Relaxed structures from a DFT study of these cases:
- atomic C on the Ta(110) surface; 1.6 C atoms/nm²
- subsurface interstitial C under the Ta(110) surface; 1.6 C atoms/nm²
- inward diffusion of C at the Ta(110) surface; 1.6 C atoms/nm²
- outward diffusion of C at the Ta(110) surface; 1.6 C atoms/nm²
- the transition state for diffusion of C into the Ta(110) surface; 1.6 C atoms/nm²

They can include metastable forms, forms that only their symmetry keeps from distorting, and reference structures, such as a clean host or a free molecule. Many lattices were held, and may come from another functional. Learned potentials proposed many of the starting structures, and made any amorphous part.

A slab (1 C and 48 Ta atoms), relaxed in rev-vdW-DF2 with the first 16 atoms held:
49
Lattice="8.0841 0 0 -2.6947 7.6218 0 0 0 25.2" pbc="T T F"
Ta 4.042 0 5.5
Ta 6.737 0.953 5.5
Ta 1.347 1.906 5.5
Ta 4.042 2.858 5.5
Ta -1.347 3.811 5.5
Ta 1.347 4.764 5.5
Ta 4.042 5.716 5.5
Ta -1.347 6.669 5.5
Ta 0 0 7.834
Ta 2.695 0.953 7.834
Ta 5.389 1.906 7.834
Ta 0 2.858 7.834
Ta 2.695 3.811 7.834
Ta 5.389 4.764 7.834
Ta 0 5.716 7.834
Ta 2.695 6.669 7.834
Ta 1.347 1.906 10.149
Ta 4.042 5.717 10.142
Ta 6.739 0.954 10.153
Ta 4.04 2.858 10.153
Ta 6.733 3.814 10.152
Ta 1.348 4.762 10.153
Ta -1.347 6.671 10.153
Ta 1.352 7.619 10.152
Ta 0.019 0.028 12.512
Ta 2.691 0.957 12.502
Ta 5.39 1.906 12.498
Ta 0.005 2.856 12.502
Ta 2.676 3.785 12.512
Ta 5.374 4.776 12.5
Ta 0.001 5.717 12.498
Ta 2.711 6.659 12.5
Ta 6.751 0.977 14.829
Ta 4.03 2.837 14.828
Ta 6.662 3.866 14.772
Ta 1.332 4.745 14.828
Ta -1.33 6.69 14.829
Ta 1.423 7.57 14.771
Ta 1.348 1.907 14.896
Ta 4.043 5.718 14.874
Ta 0.088 0.125 17.071
Ta 3.009 0.733 17.146
Ta 5.39 1.908 17.092
Ta -0.313 3.081 17.146
Ta 2.608 3.689 17.07
Ta 5.322 4.814 17.142
Ta 0.002 5.718 17.092
Ta 2.764 6.623 17.142
C 1.348 1.907 17.401

A slab (1 C and 48 Ta atoms), relaxed in rev-vdW-DF2 with the first 16 atoms held:
49
Lattice="8.0841 0 0 -2.6947 7.6218 0 0 0 25.2" pbc="T T F"
Ta 4.042 0 5.5
Ta 6.737 0.953 5.5
Ta 1.347 1.906 5.5
Ta 4.042 2.858 5.5
Ta -1.347 3.811 5.5
Ta 1.347 4.764 5.5
Ta 4.042 5.716 5.5
Ta -1.347 6.669 5.5
Ta 0 0 7.834
Ta 2.695 0.953 7.834
Ta 5.389 1.906 7.834
Ta 0 2.858 7.834
Ta 2.695 3.811 7.834
Ta 5.389 4.764 7.834
Ta 0 5.716 7.834
Ta 2.695 6.669 7.834
Ta 1.348 1.905 10.148
Ta 4.042 2.859 10.149
Ta -1.348 3.812 10.148
Ta 4.029 5.727 10.147
Ta -1.347 6.67 10.149
Ta 1.361 7.613 10.147
Ta 6.752 0.974 10.158
Ta 1.333 4.743 10.158
Ta 2.748 0.917 12.444
Ta 5.338 4.802 12.444
Ta 0.013 0.008 12.494
Ta 5.392 1.92 12.494
Ta 2.693 3.799 12.494
Ta -0.011 5.711 12.494
Ta 2.695 6.67 12.51
Ta 0.001 2.86 12.618
C 0.001 2.86 14.821
Ta 6.799 1.042 14.857
Ta 1.668 1.68 14.863
Ta 4.043 2.86 14.861
Ta 6.417 4.039 14.863
Ta 1.286 4.677 14.857
Ta 3.991 5.754 14.857
Ta -1.347 6.67 14.861
Ta 1.4 7.587 14.857
Ta 0.001 2.859 17.019
Ta 0.012 0.024 17.136
Ta 5.407 1.926 17.137
Ta 2.678 3.794 17.137
Ta -0.011 5.695 17.137
Ta 2.695 6.671 17.122
Ta 2.782 0.893 17.222
Ta 5.303 4.827 17.222

A slab (1 C and 48 Ta atoms), relaxed in rev-vdW-DF2 with the first 16 atoms held:
49
Lattice="8.0841 0 0 -2.6947 7.6218 0 0 0 25.2" pbc="T T F"
Ta 4.042 0 5.5
Ta 6.737 0.953 5.5
Ta 1.347 1.906 5.5
Ta 4.042 2.858 5.5
Ta -1.347 3.811 5.5
Ta 1.347 4.764 5.5
Ta 4.042 5.716 5.5
Ta -1.347 6.669 5.5
Ta 0 0 7.834
Ta 2.695 0.953 7.834
Ta 5.389 1.906 7.834
Ta 0 2.858 7.834
Ta 2.695 3.811 7.834
Ta 5.389 4.764 7.834
Ta 0 5.716 7.834
Ta 2.695 6.669 7.834
Ta 1.38 1.88 10.105
Ta 6.702 3.833 10.104
Ta 1.358 4.778 10.149
Ta 4.048 -0.001 10.182
Ta 6.738 0.954 10.155
Ta 4.049 2.845 10.161
Ta 4.04 5.721 10.182
Ta -1.362 6.671 10.161
Ta 0.128 3.039 12.276
Ta 2.667 0.928 12.528
Ta 2.759 3.781 12.524
Ta 5.376 4.729 12.527
Ta -0.049 5.767 12.524
Ta 8.012 0.035 12.586
Ta 5.447 1.849 12.586
Ta 2.658 6.618 12.569
C 7.357 1.83 13.704
Ta 1.187 1.81 14.853
Ta 3.975 2.734 14.906
Ta 6.7 3.628 14.853
Ta 1.278 4.666 14.87
Ta 3.982 5.535 14.913
Ta -1.442 6.565 14.906
Ta 1.197 7.504 14.913
Ta 6.526 0.654 15.18
Ta 2.586 3.658 17.13
Ta -0.107 5.563 17.13
Ta 2.574 0.822 17.17
Ta -0.111 2.701 17.18
Ta 5.306 4.607 17.17
Ta 2.579 6.505 17.174
Ta 5.23 1.832 17.253
Ta 5.374 7.447 17.253

A slab (1 C and 48 Ta atoms), relaxed in rev-vdW-DF2 with the first 16 atoms held:
49
Lattice="8.0841 0 0 -2.6947 7.6218 0 0 0 25.2" pbc="T T F"
Ta 4.042 0 5.5
Ta 6.737 0.953 5.5
Ta 1.347 1.906 5.5
Ta 4.042 2.858 5.5
Ta -1.347 3.811 5.5
Ta 1.347 4.764 5.5
Ta 4.042 5.716 5.5
Ta -1.347 6.669 5.5
Ta 0 0 7.834
Ta 2.695 0.953 7.834
Ta 5.389 1.906 7.834
Ta 0 2.858 7.834
Ta 2.695 3.811 7.834
Ta 5.389 4.764 7.834
Ta 0 5.716 7.834
Ta 2.695 6.669 7.834
Ta 3.983 0.041 10.1
Ta 6.726 0.945 10.15
Ta 4.052 2.864 10.15
Ta -1.289 3.768 10.1
Ta 1.349 4.775 10.15
Ta -1.351 6.656 10.15
Ta 1.347 1.905 10.163
Ta 4.041 5.715 10.259
Ta 2.637 0.991 12.532
Ta 5.388 1.904 12.531
Ta 0.056 2.817 12.532
Ta 2.765 3.91 12.526
Ta 5.705 4.538 12.524
Ta -0.001 5.715 12.531
C 4.041 5.715 12.501
Ta 2.377 6.891 12.525
Ta 5.317 7.52 12.526
Ta 4.041 5.715 14.776
Ta 3.984 0.038 14.944
Ta 6.724 0.941 14.886
Ta 1.346 1.904 14.878
Ta 4.052 2.867 14.886
Ta -1.292 3.769 14.944
Ta 1.352 4.776 14.886
Ta -1.355 6.653 14.886
Ta 2.663 0.972 17.141
Ta 5.388 1.903 17.134
Ta 0.029 2.835 17.141
Ta 2.718 3.844 17.112
Ta 5.388 4.761 17.132
Ta -0.001 5.714 17.134
Ta 2.693 6.667 17.132
Ta 5.363 7.585 17.112

A slab (1 C and 48 Ta atoms), relaxed in rev-vdW-DF2 with the first 16 atoms held:
49
Lattice="8.0841 0 0 -2.6947 7.6218 0 0 0 25.2" pbc="T T F"
Ta 4.042 0 5.5
Ta 6.737 0.953 5.5
Ta 1.347 1.906 5.5
Ta 4.042 2.858 5.5
Ta -1.347 3.811 5.5
Ta 1.347 4.764 5.5
Ta 4.042 5.716 5.5
Ta -1.347 6.669 5.5
Ta 0 0 7.834
Ta 2.695 0.953 7.834
Ta 5.389 1.906 7.834
Ta 0 2.858 7.834
Ta 2.695 3.811 7.834
Ta 5.389 4.764 7.834
Ta 0 5.716 7.834
Ta 2.695 6.669 7.834
Ta 6.742 0.949 10.144
Ta 4.037 2.861 10.144
Ta 6.735 3.809 10.134
Ta 4.046 0.005 10.174
Ta 1.355 1.9 10.152
Ta 1.343 4.768 10.162
Ta 4.035 5.722 10.152
Ta -1.342 6.667 10.163
Ta 0.035 2.84 12.448
Ta 5.361 4.791 12.448
Ta 2.696 0.943 12.539
Ta 5.384 1.897 12.488
Ta 2.691 3.817 12.505
Ta 0 5.716 12.521
Ta 2.685 6.667 12.539
Ta -2.688 7.62 12.505
Ta 6.644 3.68 14.616
Ta 1.344 1.945 14.834
Ta 4.081 5.726 14.834
Ta 4.076 0.048 14.899
Ta 6.776 0.919 14.853
Ta 3.997 2.884 14.853
Ta 1.304 4.828 14.941
Ta -1.272 6.65 14.941
C -0.592 4.878 16.112
Ta 0.087 0.066 17.143
Ta 2.687 1.103 17.125
Ta 5.406 1.928 17.117
Ta -0.023 2.973 17.053
Ta 2.728 3.914 17.143
Ta 5.506 4.78 17.053
Ta 2.838 6.711 17.125
Ta 0.217 6.025 17.573
